Relaxed structures from a DFT study of W at the Σ5 (210)[001] symmetric tilt grain boundary in fcc Rh

They can include metastable forms and reference structures, such as a clean host or a free molecule. Learned potentials proposed many of the starting structures, and made any amorphous part.

A periodic cell (Rh149W), relaxed in r2SCAN with the first 25 atoms held:
150
Lattice="9.5015 -4.2492 0 0 8.4984 0 0 0 26.248" pbc="T T T"
Rh 6.651 -1.635 1.146
Rh 0.95 2.614 1.146
Rh 4.751 2.614 1.146
Rh 8.551 2.614 1.146
Rh 2.85 6.863 1.146
Rh 8.551 -3.368 1.787
Rh 2.85 0.881 1.787
Rh 6.651 0.881 1.787
Rh 0.95 5.13 1.787
Rh 4.751 5.13 1.787
Rh 8.551 -3.421 24.378
Rh 2.85 0.828 24.378
Rh 6.651 0.828 24.378
Rh 0.95 5.077 24.378
Rh 4.751 5.077 24.378
Rh 6.651 -1.704 25.025
Rh 0.95 2.545 25.025
Rh 4.751 2.545 25.025
Rh 8.551 2.545 25.025
Rh 2.85 6.794 25.025
Rh 0.95 0.021 26.214
Rh 4.751 0.021 26.214
Rh 8.551 0.021 26.214
Rh 2.85 4.27 26.214
Rh 6.651 4.27 26.214
Rh 4.751 -0.819 2.692
Rh 8.549 -0.82 2.695
Rh 2.853 3.43 2.695
Rh 6.651 3.43 2.692
Rh 0.95 7.679 2.694
Rh 6.651 -2.546 3.575
Rh 0.95 1.71 3.581
Rh 4.749 1.703 3.574
Rh 8.552 1.707 3.579
Rh 2.85 5.956 3.578
Rh 2.849 0.022 4.381
Rh 6.656 0.017 4.38
Rh 0.949 4.275 4.361
Rh 4.745 4.266 4.379
Rh 8.552 4.271 4.381
Rh 4.75 -1.685 5.242
Rh 2.847 2.562 5.25
Rh 6.65 2.564 5.242
Rh 8.554 -1.688 5.25
Rh 0.949 6.81 5.25
Rh 0.95 0.867 6.125
Rh 4.767 0.858 6.107
Rh 8.548 0.861 6.128
Rh 2.854 5.111 6.128
Rh 6.635 5.107 6.107
Rh 2.85 -0.824 6.917
Rh 6.658 -0.825 6.914
Rh 4.743 3.424 6.914
Rh 8.551 3.424 6.917
Rh 0.95 3.415 6.95
Rh 8.565 -2.521 7.812
Rh 2.838 1.729 7.811
Rh 6.633 1.75 7.784
Rh 0.951 5.959 7.787
Rh 4.77 5.999 7.784
Rh 0.95 0.032 8.673
Rh 4.754 0.027 8.662
Rh 8.561 0.009 8.674
Rh 2.84 4.258 8.673
Rh 6.647 4.276 8.662
Rh 6.647 -1.661 9.464
W 0.95 2.594 9.482
Rh 4.755 2.588 9.463
Rh 8.55 2.587 9.459
Rh 2.852 6.836 9.459
Rh 8.563 -3.378 10.344
Rh 2.839 0.871 10.344
Rh 6.647 0.867 10.347
Rh 0.95 5.092 10.347
Rh 4.754 5.116 10.347
Rh 8.558 -0.84 11.238
Rh 2.844 3.41 11.237
Rh 4.772 -0.854 11.27
Rh 6.63 3.395 11.27
Rh 0.95 7.669 11.266
Rh 6.653 -2.565 11.901
Rh 0.949 1.65 11.906
Rh 4.748 1.685 11.9
Rh 8.549 1.693 11.898
Rh 2.853 5.942 11.898
Rh 2.856 -0.003 13.078
Rh 6.628 -0.002 13.121
Rh 0.951 4.222 13.077
Rh 4.776 4.246 13.12
Rh 8.548 4.245 13.078
Rh 6.653 -2.587 14.273
Rh 0.95 1.69 14.291
Rh 4.748 1.662 14.273
Rh 8.547 1.663 14.268
Rh 2.854 5.912 14.267
Rh 4.747 -0.863 14.916
Rh 8.547 -0.858 14.914
Rh 2.857 3.391 14.914
Rh 6.655 3.387 14.915
Rh 0.951 7.645 14.902
Rh 8.552 -3.409 15.82
Rh 2.849 0.84 15.82
Rh 6.65 0.837 15.82
Rh 0.95 5.09 15.812
Rh 4.752 5.086 15.82
Rh 6.652 -1.689 16.707
Rh 0.95 2.561 16.715
Rh 4.749 2.56 16.707
Rh 8.551 2.561 16.704
Rh 2.85 6.81 16.704
Rh 0.95 -0.01 17.501
Rh 4.751 -0.008 17.505
Rh 8.552 -0.006 17.503
Rh 2.85 4.243 17.503
Rh 6.652 4.242 17.505
Rh 8.551 -2.555 18.374
Rh 2.851 1.694 18.375
Rh 6.651 1.694 18.372
Rh 0.95 5.943 18.371
Rh 4.751 5.944 18.372
Rh 2.851 -0.862 19.253
Rh 6.651 -0.861 19.254
Rh 0.95 3.389 19.253
Rh 4.751 3.388 19.254
Rh 8.551 3.388 19.253
Rh 0.95 0.824 20.037
Rh 4.752 0.825 20.038
Rh 8.552 0.825 20.038
Rh 2.85 5.075 20.038
Rh 6.651 5.074 20.038
Rh 4.751 -1.728 20.922
Rh 8.552 -1.728 20.922
Rh 2.85 2.521 20.922
Rh 6.651 2.521 20.922
Rh 0.951 6.77 20.921
Rh 2.85 -0.028 21.79
Rh 6.651 -0.027 21.79
Rh 0.95 4.222 21.792
Rh 4.75 4.222 21.79
Rh 8.551 4.221 21.79
Rh 6.651 -2.595 22.585
Rh 0.951 1.654 22.585
Rh 4.751 1.655 22.585
Rh 8.552 1.655 22.585
Rh 2.851 5.904 22.585
Rh 4.751 -0.87 23.475
Rh 8.552 -0.87 23.476
Rh 2.85 3.38 23.475
Rh 6.651 3.38 23.475
Rh 0.95 7.629 23.475

A periodic cell (Rh149W), relaxed in r2SCAN with the first 25 atoms held:
150
Lattice="9.5015 -4.2492 0 0 8.4984 0 0 0 26.248" pbc="T T T"
Rh 6.651 -1.635 1.146
Rh 0.95 2.614 1.146
Rh 4.751 2.614 1.146
Rh 8.551 2.614 1.146
Rh 2.85 6.863 1.146
Rh 8.551 -3.368 1.787
Rh 2.85 0.881 1.787
Rh 6.651 0.881 1.787
Rh 0.95 5.13 1.787
Rh 4.751 5.13 1.787
Rh 8.551 -3.421 24.378
Rh 2.85 0.828 24.378
Rh 6.651 0.828 24.378
Rh 0.95 5.077 24.378
Rh 4.751 5.077 24.378
Rh 6.651 -1.704 25.025
Rh 0.95 2.545 25.025
Rh 4.751 2.545 25.025
Rh 8.551 2.545 25.025
Rh 2.85 6.794 25.025
Rh 0.95 0.021 26.214
Rh 4.751 0.021 26.214
Rh 8.551 0.021 26.214
Rh 2.85 4.27 26.214
Rh 6.651 4.27 26.214
Rh 4.75 -0.818 2.692
Rh 8.551 -0.818 2.692
Rh 2.851 3.432 2.692
Rh 6.651 3.432 2.693
Rh 0.95 7.68 2.697
Rh 6.65 -2.539 3.578
Rh 0.95 1.711 3.579
Rh 4.751 1.71 3.577
Rh 8.55 1.709 3.58
Rh 2.851 5.958 3.58
Rh 2.851 0.027 4.377
Rh 6.65 0.026 4.377
Rh 0.95 4.275 4.377
Rh 4.752 4.275 4.377
Rh 8.55 4.277 4.378
Rh 4.75 -1.677 5.247
Rh 8.55 -1.677 5.248
Rh 2.85 2.572 5.248
Rh 6.65 2.572 5.246
Rh 0.95 6.821 5.246
Rh 0.95 0.877 6.127
Rh 4.751 0.876 6.127
Rh 8.549 0.876 6.129
Rh 2.853 5.126 6.129
Rh 6.651 5.126 6.127
Rh 2.85 -0.812 6.911
Rh 6.651 -0.815 6.913
Rh 0.95 3.439 6.915
Rh 4.75 3.435 6.913
Rh 8.551 3.437 6.911
Rh 8.553 -2.51 7.799
Rh 2.85 1.74 7.799
Rh 6.658 1.735 7.796
Rh 0.951 5.991 7.785
Rh 4.744 5.983 7.796
Rh 0.95 0.034 8.668
Rh 4.751 0.035 8.66
Rh 8.555 0.032 8.671
Rh 2.847 4.281 8.672
Rh 6.652 4.284 8.66
Rh 6.641 -1.655 9.45
Rh 4.762 2.594 9.45
Rh 0.95 2.603 9.462
Rh 8.555 2.597 9.462
Rh 2.847 6.847 9.461
Rh 6.659 0.867 10.347
Rh 4.742 5.117 10.347
Rh 8.55 -3.374 10.353
Rh 2.852 0.875 10.353
Rh 0.95 5.107 10.4
Rh 4.769 -0.813 11.245
Rh 6.634 3.436 11.244
Rh 0.95 7.649 11.25
Rh 8.581 -0.828 11.323
Rh 2.821 3.421 11.323
Rh 6.646 -2.542 11.897
Rh 0.95 1.704 11.896
Rh 4.756 1.707 11.897
Rh 8.546 1.713 11.897
Rh 2.856 5.962 11.896
Rh 2.855 -0.011 13.089
Rh 6.641 0.01 13.086
W 0.952 4.199 13.091
Rh 8.549 4.24 13.09
Rh 4.761 4.258 13.087
Rh 6.646 -2.594 14.273
Rh 0.95 1.648 14.272
Rh 4.754 1.655 14.273
Rh 8.549 1.663 14.271
Rh 2.853 5.913 14.27
Rh 8.583 -0.869 14.84
Rh 2.821 3.38 14.84
Rh 4.771 -0.855 14.921
Rh 6.632 3.394 14.921
Rh 0.951 7.609 14.916
Rh 8.55 -3.42 15.812
Rh 2.851 0.83 15.813
Rh 6.66 0.822 15.817
Rh 0.95 5.061 15.767
Rh 4.741 5.072 15.817
Rh 6.64 -1.705 16.715
Rh 4.762 2.545 16.714
Rh 8.555 2.547 16.702
Rh 0.95 2.553 16.701
Rh 2.847 6.797 16.702
Rh 0.95 -0.017 17.498
Rh 4.751 -0.016 17.505
Rh 8.556 -0.018 17.493
Rh 2.846 4.231 17.493
Rh 6.652 4.234 17.505
Rh 8.553 -2.561 18.368
Rh 2.849 1.688 18.368
Rh 6.658 1.683 18.37
Rh 0.95 5.941 18.383
Rh 4.744 5.932 18.37
Rh 0.95 3.385 19.249
Rh 2.851 -0.866 19.254
Rh 6.651 -0.869 19.251
Rh 4.751 3.38 19.251
Rh 8.551 3.383 19.253
Rh 0.951 0.822 20.036
Rh 4.751 0.821 20.037
Rh 8.549 0.82 20.033
Rh 2.853 5.07 20.034
Rh 6.651 5.069 20.037
Rh 4.751 -1.731 20.921
Rh 8.551 -1.731 20.919
Rh 2.851 2.518 20.92
Rh 6.651 2.518 20.921
Rh 0.951 6.767 20.921
Rh 2.851 -0.029 21.79
Rh 6.65 -0.031 21.79
Rh 0.95 4.218 21.79
Rh 4.752 4.218 21.79
Rh 8.551 4.22 21.79
Rh 6.651 -2.596 22.585
Rh 0.951 1.653 22.584
Rh 4.752 1.653 22.585
Rh 8.551 1.651 22.582
Rh 2.852 5.901 22.583
Rh 4.751 -0.871 23.475
Rh 8.551 -0.871 23.475
Rh 2.852 3.378 23.475
Rh 6.652 3.378 23.474
Rh 0.95 7.626 23.47

A periodic cell (Rh149W), relaxed in r2SCAN with the first 25 atoms held:
150
Lattice="9.5015 -4.2492 0 0 8.4984 0 0 0 26.248" pbc="T T T"
Rh 6.651 -1.635 1.146
Rh 0.95 2.614 1.146
Rh 4.751 2.614 1.146
Rh 8.551 2.614 1.146
Rh 2.85 6.863 1.146
Rh 8.551 -3.368 1.787
Rh 2.85 0.881 1.787
Rh 6.651 0.881 1.787
Rh 0.95 5.13 1.787
Rh 4.751 5.13 1.787
Rh 8.551 -3.421 24.378
Rh 2.85 0.828 24.378
Rh 6.651 0.828 24.378
Rh 0.95 5.077 24.378
Rh 4.751 5.077 24.378
Rh 6.651 -1.704 25.025
Rh 0.95 2.545 25.025
Rh 4.751 2.545 25.025
Rh 8.551 2.545 25.025
Rh 2.85 6.794 25.025
Rh 0.95 0.021 26.214
Rh 4.751 0.021 26.214
Rh 8.551 0.021 26.214
Rh 2.85 4.27 26.214
Rh 6.651 4.27 26.214
Rh 4.751 -0.818 2.692
Rh 8.551 -0.818 2.692
Rh 2.851 3.431 2.692
Rh 6.651 3.43 2.694
Rh 0.95 7.679 2.694
Rh 6.651 -2.541 3.578
Rh 0.95 1.709 3.577
Rh 4.751 1.708 3.577
Rh 8.551 1.708 3.58
Rh 2.85 5.958 3.577
Rh 2.85 0.024 4.377
Rh 6.65 0.024 4.377
Rh 0.95 4.273 4.377
Rh 4.751 4.273 4.377
Rh 8.551 4.274 4.377
Rh 4.751 -1.681 5.245
Rh 8.551 -1.68 5.245
Rh 2.849 2.569 5.245
Rh 6.651 2.567 5.248
Rh 0.949 6.817 5.248
Rh 0.951 0.873 6.124
Rh 4.751 0.873 6.125
Rh 8.551 0.873 6.127
Rh 2.85 5.122 6.126
Rh 6.65 5.122 6.124
Rh 2.852 -0.816 6.91
Rh 6.652 -0.817 6.913
Rh 0.949 3.432 6.913
Rh 4.749 3.433 6.91
Rh 8.551 3.433 6.912
Rh 8.552 -2.514 7.793
Rh 2.852 1.734 7.793
Rh 6.651 1.735 7.795
Rh 0.95 5.984 7.796
Rh 4.75 5.983 7.793
Rh 0.951 0.032 8.66
Rh 4.754 0.03 8.662
Rh 8.552 0.03 8.67
Rh 2.847 4.28 8.662
Rh 6.651 4.281 8.66
Rh 6.651 -1.651 9.459
Rh 0.951 2.598 9.459
Rh 4.752 2.595 9.454
Rh 8.551 2.594 9.459
Rh 2.85 6.843 9.454
Rh 8.551 -3.378 10.342
Rh 2.852 0.866 10.344
Rh 4.748 5.116 10.345
Rh 6.65 0.87 10.356
Rh 0.95 5.119 10.356
Rh 2.837 3.42 11.25
Rh 4.764 -0.829 11.251
Rh 8.551 -0.826 11.279
Rh 6.647 3.414 11.252
Rh 0.954 7.663 11.253
Rh 6.642 -2.57 11.885
Rh 0.959 1.68 11.885
Rh 4.743 1.705 11.896
Rh 8.551 1.718 11.902
Rh 2.858 5.955 11.897
Rh 2.871 -0.034 13.059
Rh 6.675 -0.043 13.138
Rh 0.928 4.206 13.138
Rh 4.732 4.213 13.059
Rh 8.552 4.299 13.066
Rh 6.675 -2.563 14.261
Rh 0.925 1.685 14.261
Rh 4.743 1.652 14.267
Rh 8.55 1.663 14.269
Rh 2.856 5.901 14.267
Rh 4.74 -0.87 14.908
W 8.552 -0.852 14.889
Rh 2.862 3.38 14.908
Rh 6.648 3.391 14.902
Rh 0.954 7.64 14.902
Rh 8.551 -3.417 15.825
Rh 2.847 0.838 15.818
Rh 6.655 0.809 15.8
Rh 0.945 5.058 15.8
Rh 4.753 5.087 15.818
Rh 6.658 -1.699 16.704
Rh 8.551 2.532 16.7
Rh 0.942 2.551 16.703
Rh 4.736 2.569 16.703
Rh 2.865 6.819 16.703
Rh 0.952 -0.02 17.496
Rh 4.755 -0.014 17.503
Rh 8.551 -0.031 17.458
Rh 2.846 4.235 17.503
Rh 6.649 4.228 17.496
Rh 8.551 -2.568 18.374
Rh 2.865 1.68 18.384
Rh 6.652 1.679 18.364
Rh 0.949 5.929 18.364
Rh 4.735 5.929 18.385
Rh 6.657 -0.865 19.245
Rh 0.943 3.384 19.244
Rh 8.551 3.376 19.249
Rh 2.849 -0.868 19.254
Rh 4.751 3.381 19.254
Rh 0.949 0.821 20.033
Rh 4.756 0.818 20.035
Rh 2.844 5.067 20.036
Rh 6.652 5.07 20.033
Rh 8.551 0.827 20.062
Rh 4.752 -1.734 20.922
Rh 8.551 -1.729 20.918
Rh 2.849 2.516 20.922
Rh 6.651 2.518 20.921
Rh 0.95 6.767 20.921
Rh 2.851 -0.03 21.789
Rh 6.649 -0.03 21.788
Rh 0.951 4.219 21.788
Rh 4.75 4.219 21.789
Rh 8.551 4.22 21.788
Rh 6.651 -2.595 22.584
Rh 0.951 1.654 22.584
Rh 4.752 1.653 22.585
Rh 8.552 1.655 22.592
Rh 2.849 5.902 22.585
Rh 4.751 -0.871 23.475
Rh 8.552 -0.872 23.476
Rh 2.851 3.378 23.475
Rh 6.65 3.38 23.476
Rh 0.951 7.629 23.476

A slab (Rh149W, net moment 7.3 μB), relaxed in r2SCAN with the first 25 atoms held:
150
Lattice="9.5015 -4.2492 0 0 8.4984 0 0 0 37.74" pbc="T T F"
Rh 8.548 -3.457 17.471
Rh 2.847 0.792 17.471
Rh 6.647 0.792 17.471
Rh 0.946 5.041 17.471
Rh 4.747 5.041 17.471
Rh 6.647 -1.758 18.122
Rh 0.947 2.491 18.122
Rh 4.747 2.491 18.122
Rh 8.548 2.491 18.122
Rh 2.847 6.74 18.122
Rh 0.947 0.028 19.313
Rh 4.747 0.028 19.313
Rh 8.548 0.028 19.313
Rh 2.847 4.278 19.313
Rh 6.647 4.278 19.313
Rh 6.647 -1.56 20.485
Rh 0.947 2.688 20.485
Rh 4.747 2.688 20.485
Rh 8.548 2.688 20.485
Rh 2.847 6.938 20.485
Rh 8.548 -3.306 21.118
Rh 2.847 0.943 21.118
Rh 6.647 0.943 21.118
Rh 0.946 5.192 21.118
Rh 4.747 5.192 21.118
Rh 2.845 -0.079 6.461
Rh 6.647 -0.109 6.489
Rh 8.547 4.14 6.488
Rh 0.947 4.206 6.494
Rh 4.745 4.205 6.494
Rh 6.672 -2.65 7.244
Rh 0.932 1.619 7.237
Rh 4.759 1.618 7.238
Rh 8.519 1.599 7.243
Rh 2.846 5.885 7.236
Rh 8.545 -0.95 8.028
Rh 4.738 -0.934 8.031
Rh 2.845 3.294 8.03
Rh 6.646 3.299 8.028
Rh 0.952 7.565 8.031
W 2.845 0.789 8.827
Rh 8.545 -3.466 8.92
Rh 6.647 0.783 8.92
Rh 0.947 5.036 8.923
Rh 4.743 5.035 8.923
Rh 6.65 -1.751 9.775
Rh 0.97 2.475 9.759
Rh 4.721 2.475 9.759
Rh 8.542 2.498 9.774
Rh 2.845 6.767 9.755
Rh 0.96 -0.064 10.581
Rh 4.731 -0.065 10.581
Rh 8.531 -0.048 10.605
Rh 2.845 4.164 10.603
Rh 6.663 4.202 10.605
Rh 2.846 1.614 11.444
Rh 8.555 -2.62 11.452
Rh 6.638 1.629 11.452
Rh 0.946 5.878 11.455
Rh 4.745 5.877 11.455
Rh 2.846 -0.928 12.316
Rh 6.661 -0.937 12.33
Rh 0.943 3.315 12.307
Rh 4.75 3.316 12.307
Rh 8.533 3.312 12.33
Rh 0.945 0.761 13.123
Rh 4.746 0.76 13.123
Rh 8.548 0.764 13.132
Rh 2.846 5.009 13.123
Rh 6.646 5.013 13.132
Rh 4.746 -1.777 14.015
Rh 8.551 -1.783 14.015
Rh 2.846 2.473 14.027
Rh 6.643 2.466 14.015
Rh 0.946 6.721 14.015
Rh 2.847 -0.078 14.869
Rh 6.649 -0.083 14.874
Rh 0.946 4.168 14.868
Rh 4.748 4.168 14.868
Rh 8.547 4.166 14.875
Rh 6.646 -2.647 15.673
Rh 0.942 1.603 15.67
Rh 4.751 1.603 15.67
Rh 8.547 1.602 15.672
Rh 2.846 5.851 15.67
Rh 4.747 -0.911 16.566
Rh 8.55 -0.912 16.567
Rh 2.847 3.335 16.562
Rh 6.646 3.337 16.568
Rh 0.947 7.587 16.566
Rh 4.747 -0.757 22.038
Rh 8.548 -0.757 22.037
Rh 2.847 3.492 22.037
Rh 6.648 3.493 22.037
Rh 0.947 7.742 22.037
Rh 6.648 -2.474 22.91
Rh 0.947 1.775 22.91
Rh 4.747 1.775 22.91
Rh 8.548 1.775 22.91
Rh 2.847 6.024 22.91
Rh 2.847 0.09 23.711
Rh 6.648 0.09 23.712
Rh 0.947 4.339 23.711
Rh 4.747 4.339 23.711
Rh 8.548 4.339 23.711
Rh 4.747 -1.618 24.595
Rh 8.547 -1.618 24.594
Rh 2.846 2.631 24.595
Rh 6.647 2.631 24.594
Rh 0.946 6.881 24.595
Rh 0.947 0.937 25.454
Rh 4.747 0.937 25.454
Rh 8.548 0.937 25.454
Rh 2.847 5.186 25.454
Rh 6.648 5.186 25.454
Rh 2.846 -0.752 26.27
Rh 6.647 -0.752 26.27
Rh 0.946 3.497 26.27
Rh 4.746 3.497 26.27
Rh 8.547 3.497 26.27
Rh 8.547 -2.447 27.141
Rh 2.846 1.802 27.141
Rh 6.647 1.802 27.141
Rh 0.946 6.051 27.141
Rh 4.747 6.051 27.141
Rh 0.945 0.113 27.976
Rh 4.746 0.113 27.976
Rh 8.547 0.113 27.976
Rh 2.846 4.362 27.976
Rh 6.646 4.362 27.976
Rh 6.646 -1.593 28.813
Rh 0.946 2.657 28.813
Rh 4.746 2.657 28.813
Rh 8.547 2.657 28.813
Rh 2.846 6.906 28.813
Rh 8.546 -3.331 29.725
Rh 2.845 0.918 29.725
Rh 6.646 0.918 29.725
Rh 0.945 5.168 29.725
Rh 4.745 5.168 29.725
Rh 4.746 -0.763 30.488
Rh 8.547 -0.764 30.488
Rh 2.846 3.486 30.488
Rh 6.646 3.486 30.488
Rh 0.945 7.735 30.488
Rh 6.647 -2.457 31.246
Rh 0.946 1.792 31.246
Rh 4.747 1.792 31.246
Rh 8.547 1.792 31.246
Rh 2.846 6.041 31.246

A slab (Rh149W, net moment 4.1 μB), relaxed in r2SCAN with the first 25 atoms held:
150
Lattice="9.5015 -4.2492 0 0 8.4984 0 0 0 37.74" pbc="T T F"
Rh 8.548 -3.457 17.471
Rh 2.847 0.792 17.471
Rh 6.647 0.792 17.471
Rh 0.946 5.041 17.471
Rh 4.747 5.041 17.471
Rh 6.647 -1.758 18.122
Rh 0.947 2.491 18.122
Rh 4.747 2.491 18.122
Rh 8.548 2.491 18.122
Rh 2.847 6.74 18.122
Rh 0.947 0.028 19.313
Rh 4.747 0.028 19.313
Rh 8.548 0.028 19.313
Rh 2.847 4.278 19.313
Rh 6.647 4.278 19.313
Rh 6.647 -1.56 20.485
Rh 0.947 2.688 20.485
Rh 4.747 2.688 20.485
Rh 8.548 2.688 20.485
Rh 2.847 6.938 20.485
Rh 8.548 -3.306 21.118
Rh 2.847 0.943 21.118
Rh 6.647 0.943 21.118
Rh 0.946 5.192 21.118
Rh 4.747 5.192 21.118
Rh 2.845 -0.076 6.493
Rh 6.646 -0.076 6.493
Rh 0.945 4.174 6.493
Rh 4.746 4.174 6.493
Rh 8.546 4.174 6.493
Rh 6.646 -2.635 7.255
Rh 0.945 1.614 7.255
Rh 4.746 1.614 7.255
Rh 8.546 1.614 7.256
Rh 2.845 5.863 7.255
Rh 4.745 -0.954 8.012
Rh 8.545 -0.954 8.012
Rh 2.845 3.295 8.011
Rh 6.645 3.295 8.012
Rh 0.944 7.544 8.012
Rh 8.546 -3.464 8.923
Rh 2.845 0.785 8.923
Rh 6.646 0.785 8.923
Rh 0.945 5.034 8.923
Rh 4.745 5.034 8.923
Rh 6.646 -1.754 9.775
Rh 0.945 2.495 9.775
Rh 4.746 2.495 9.775
Rh 8.546 2.495 9.775
Rh 2.845 6.744 9.775
Rh 0.945 -0.071 10.595
Rh 4.746 -0.071 10.595
Rh 8.547 -0.071 10.595
Rh 2.846 4.178 10.595
Rh 6.646 4.179 10.595
Rh 8.547 -2.624 11.459
Rh 2.846 1.626 11.459
Rh 6.646 1.625 11.459
Rh 0.945 5.875 11.459
Rh 4.746 5.875 11.459
Rh 2.846 -0.932 12.316
Rh 6.647 -0.932 12.316
Rh 0.946 3.318 12.316
Rh 4.747 3.318 12.316
Rh 8.547 3.318 12.316
Rh 0.946 0.76 13.127
Rh 4.746 0.76 13.127
Rh 8.547 0.76 13.127
Rh 2.846 5.009 13.126
Rh 6.647 5.01 13.127
Rh 4.747 -1.781 14.018
Rh 8.547 -1.781 14.018
Rh 2.846 2.468 14.017
Rh 6.647 2.468 14.018
Rh 0.946 6.717 14.018
Rh 2.847 -0.083 14.872
Rh 6.648 -0.083 14.872
Rh 0.947 4.167 14.872
Rh 4.747 4.167 14.872
Rh 8.548 4.167 14.872
Rh 6.647 -2.648 15.67
Rh 0.946 1.601 15.671
Rh 4.746 1.601 15.671
Rh 8.547 1.601 15.67
Rh 2.846 5.85 15.67
Rh 4.747 -0.913 16.567
Rh 8.548 -0.912 16.567
Rh 2.847 3.336 16.567
Rh 6.648 3.337 16.567
Rh 0.947 7.586 16.567
Rh 4.747 -0.756 22.038
Rh 8.55 -0.757 22.038
Rh 2.847 3.495 22.032
Rh 6.646 3.492 22.038
Rh 0.947 7.742 22.037
Rh 6.648 -2.474 22.909
Rh 0.943 1.775 22.911
Rh 4.75 1.775 22.911
Rh 8.547 1.775 22.909
Rh 2.847 6.025 22.911
Rh 2.847 0.094 23.713
Rh 6.648 0.087 23.71
Rh 0.946 4.339 23.717
Rh 4.748 4.339 23.717
Rh 8.548 4.336 23.71
Rh 4.747 -1.617 24.597
Rh 8.551 -1.622 24.598
Rh 2.846 2.64 24.573
Rh 6.643 2.628 24.598
Rh 0.945 6.882 24.597
Rh 0.952 0.937 25.458
Rh 4.742 0.937 25.458
Rh 8.547 0.935 25.455
Rh 2.846 5.181 25.457
Rh 6.648 5.185 25.455
Rh 2.846 -0.759 26.266
Rh 6.662 -0.761 26.258
Rh 0.945 3.492 26.28
Rh 4.747 3.492 26.28
Rh 8.532 3.488 26.258
Rh 8.554 -2.446 27.144
Rh 6.639 1.803 27.144
Rh 0.944 6.047 27.143
Rh 4.748 6.047 27.143
Rh 2.846 1.78 27.172
Rh 0.953 0.11 27.982
Rh 4.739 0.11 27.981
Rh 8.528 0.125 27.981
Rh 2.846 4.349 27.97
Rh 6.665 4.375 27.981
Rh 6.646 -1.597 28.818
Rh 0.963 2.645 28.834
Rh 4.728 2.645 28.833
Rh 8.546 2.652 28.818
Rh 2.846 6.926 28.813
Rh 8.578 -3.338 29.744
Rh 6.613 0.911 29.744
Rh 0.946 5.173 29.729
Rh 4.744 5.172 29.729
W 2.845 0.954 29.75
Rh 4.72 -0.76 30.484
Rh 8.538 -0.766 30.479
Rh 2.846 3.529 30.475
Rh 6.655 3.483 30.479
Rh 0.972 7.739 30.485
Rh 6.673 -2.492 31.24
Rh 8.521 1.756 31.24
Rh 1.023 1.752 31.273
Rh 4.668 1.752 31.272
Rh 2.846 6.115 31.268
